Relaxed structures: Pnma LaScO3(100) on Fd-3m MgAl2O4(110)

1 cell of LaScO3(100) on 1 of MgAl2O4(110), with [001] along [1-10]; the film is strained by +0.5% and −0.3% in the plane and +0.0% along its normal. The learned potential PET-MAD placed the film on the substrate, for up to three pairs of terminations. DFT then relaxed up to 6 Å on each side of the interface, with the rest of the substrate held and the rest of the film rigid, and the same atoms of each slab alone.

The interface (28 Al, 14 La, 14 Mg, 98 O and 14 Sc atoms), relaxed in r2SCAN+rVV10:
168
Lattice="5.7005 0 0 0 8.0617 0 0 0 53.76" pbc="T T F"
O 3.697 4.549 7.041
O 2.929 1.198 7.247
Al 3.006 3.001 7.374
Mg 2.95 5.984 8.24
O 1.476 2.97 8.304
Mg 5.477 4.125 8.293
O 1.402 7.169 8.45
Al 1.571 0.89 8.521
O 4.378 7.204 8.557
Al 4.166 0.88 8.662
O 4.21 2.736 8.706
O 0.067 0.906 9.581
Al 0.059 6.991 9.733
O 2.78 1.151 9.863
Al 2.868 3.035 10.008
O 2.862 4.902 9.989
O 0.004 5.119 9.961
Mg 0.008 1.99 11.245
O 1.563 3.14 11.303
Al 1.419 5.048 11.269
Al 4.286 5.063 11.283
O 1.259 6.923 11.274
O 4.456 6.942 11.294
Mg 2.849 7.974 11.348
O 4.139 3.13 11.355
O 2.85 4.93 12.557
O 0 5.147 12.557
Al 2.85 3.023 12.71
Al 0 7.054 12.71
O 0 0.899 12.863
O 2.85 1.116 12.863
Al 1.425 1.008 14.135
Al 4.275 1.008 14.135
O 1.578 2.915 14.135
O 4.122 2.915 14.135
Mg 0 4.031 14.135
Mg 2.85 6.046 14.135
O 1.272 7.162 14.135
O 4.429 7.162 14.135
O 0 0.899 15.407
O 2.85 1.116 15.407
Al 2.85 3.023 15.56
Al 0 7.054 15.56
O 2.85 4.93 15.713
O 0 5.147 15.713
Mg 2.85 0 16.985
Mg 0 2.015 16.985
O 1.578 3.131 16.985
O 4.122 3.131 16.985
Al 1.425 5.039 16.985
Al 4.275 5.039 16.985
O 1.272 6.946 16.985
O 4.429 6.946 16.985
O 2.85 4.93 18.257
O 0 5.147 18.257
Al 2.85 3.023 18.41
Al 0 7.054 18.41
O 0 0.899 18.564
O 2.85 1.116 18.564
Al 1.425 1.008 19.835
Al 4.275 1.008 19.835
O 1.578 2.915 19.835
O 4.122 2.915 19.835
Mg 0 4.031 19.835
Mg 2.85 6.046 19.835
O 1.272 7.162 19.835
O 4.429 7.162 19.835
O 0 0.899 21.107
O 2.85 1.116 21.107
Al 2.85 3.023 21.261
Al 0 7.054 21.261
O 2.85 4.93 21.414
O 0 5.147 21.414
Mg 5.695 1.996 22.712
O 1.568 3.125 22.666
O 4.133 3.129 22.656
Al 1.416 5.044 22.69
Al 4.28 5.042 22.681
O 1.258 6.946 22.709
O 4.434 6.939 22.688
Mg 2.853 8.04 22.674
O 2.848 4.902 23.933
Al 2.859 3.002 24.027
O 5.697 5.134 23.994
O 2.855 1.141 24.217
Al 5.67 7.037 24.196
O 5.684 0.924 24.342
Al 1.454 0.984 25.437
Mg 2.862 6.092 25.445
O 1.487 2.875 25.512
O 4.104 2.927 25.478
O 1.3 7.216 25.535
O 4.394 7.184 25.507
Al 4.285 0.946 25.62
Mg 5.67 4.104 25.652
O 2.732 1.078 26.747
Al 2.828 3.149 26.693
O 2.483 4.917 26.916
O 5.406 1.116 27.186
O 5.362 4.667 27.524
La 0.657 6.87 27.91
O 3.059 2.946 28.466
Sc 3.578 0.874 28.596
Sc 3.585 5.02 28.635
O 4.146 6.982 28.797
La 0.541 2.91 28.863
O 1.849 0.483 29.631
O 1.865 5.438 29.732
O 4.744 1.386 30.223
O 4.714 4.498 30.304
O 1.26 2.93 31.215
La 3.476 6.953 31.212
Sc 0.713 0.887 31.395
Sc 0.708 4.976 31.408
La 3.599 2.935 31.714
O 0.124 6.972 31.668
O 2.388 0.516 32.589
O 2.38 5.358 32.616
O 5.233 1.344 33.139
O 5.23 4.52 33.14
O 2.978 2.932 34.13
La 0.757 6.963 34.067
Sc 3.546 0.916 34.319
Sc 3.545 4.948 34.32
O 4.114 6.963 34.51
La 0.634 2.932 34.572
O 1.86 0.488 35.5
O 1.859 5.376 35.5
O 4.708 1.344 36.032
O 4.711 4.521 36.032
O 1.264 2.932 37.022
La 3.485 6.963 36.96
Sc 0.695 0.917 37.211
Sc 0.696 4.948 37.213
O 0.127 6.963 37.402
La 3.607 2.932 37.464
O 2.381 0.489 38.392
O 2.382 5.376 38.392
O 5.233 1.344 38.924
O 5.23 4.52 38.924
O 2.978 2.932 39.914
La 0.757 6.963 39.852
Sc 3.546 0.916 40.103
Sc 3.545 4.948 40.105
O 4.114 6.963 40.294
La 0.634 2.932 40.356
O 1.86 0.488 41.284
O 1.859 5.376 41.284
O 4.708 1.344 41.816
O 4.711 4.521 41.816
La 3.495 6.965 42.702
O 1.239 2.934 42.883
Sc 0.665 0.907 43.012
Sc 0.666 4.959 43.012
O 0.128 6.965 43.201
La 3.642 2.933 43.272
O 2.421 0.515 44.1
O 2.423 5.348 44.099
O 5.186 1.315 44.718
O 5.185 4.551 44.719
O 3.137 2.934 45.728
La 0.655 6.967 45.724
Sc 3.37 0.82 45.814
Sc 3.371 5.048 45.813
La 0.814 2.936 46.026
O 4.057 6.965 46.125
O 1.584 0.801 46.749
O 1.585 5.066 46.75

The strained slab of Pnma LaScO3(100) alone (14 La, 42 O and 14 Sc atoms), relaxed in r2SCAN+rVV10:
70
Lattice="5.7005 0 0 0 8.0617 0 0 0 33.6" pbc="T T F"
O 5.499 1.037 7.267
O 5.499 4.827 7.266
O 3.038 2.932 7.896
La 0.578 6.963 7.999
Sc 3.714 1.012 8.186
Sc 3.714 4.852 8.186
La 0.73 2.933 8.301
O 3.921 6.963 8.257
O 1.909 0.535 9.294
O 1.908 5.328 9.294
O 4.668 1.308 9.906
O 4.668 4.556 9.905
La 3.441 6.963 10.735
O 1.247 2.932 10.829
Sc 0.712 0.928 10.999
Sc 0.712 4.935 11
O 0.148 6.963 11.09
La 3.589 2.932 11.3
O 2.359 0.492 12.21
O 2.357 5.372 12.211
O 5.229 1.344 12.721
O 5.226 4.519 12.721
La 0.753 6.963 13.649
O 2.974 2.931 13.711
Sc 3.542 0.916 13.9
Sc 3.542 4.947 13.902
O 4.11 6.962 14.091
La 0.63 2.932 14.153
O 1.856 0.487 15.082
O 1.856 5.376 15.081
O 4.705 1.343 15.613
O 4.707 4.52 15.613
La 3.481 6.963 16.541
O 1.26 2.932 16.604
Sc 0.691 0.916 16.792
Sc 0.692 4.947 16.794
La 3.603 2.932 17.045
O 0.124 6.962 16.983
O 2.377 0.488 17.973
O 2.379 5.375 17.974
O 5.229 1.344 18.505
O 5.226 4.519 18.505
La 0.753 6.963 19.433
O 2.974 2.931 19.496
Sc 3.542 0.916 19.685
Sc 3.542 4.947 19.686
La 0.63 2.932 19.938
O 4.11 6.962 19.875
O 1.856 0.487 20.866
O 1.856 5.376 20.865
O 4.705 1.343 21.397
O 4.707 4.52 21.397
La 3.491 6.965 22.284
O 1.236 2.933 22.464
Sc 0.661 0.907 22.593
Sc 0.662 4.959 22.594
O 0.124 6.964 22.783
La 3.638 2.932 22.854
O 2.417 0.515 23.681
O 2.419 5.348 23.68
O 5.182 1.315 24.3
O 5.181 4.55 24.3
O 3.133 2.933 25.309
La 0.652 6.966 25.306
Sc 3.367 0.819 25.395
Sc 3.367 5.048 25.395
La 0.81 2.936 25.607
O 4.053 6.965 25.706
O 1.58 0.8 26.33
O 1.581 5.066 26.331
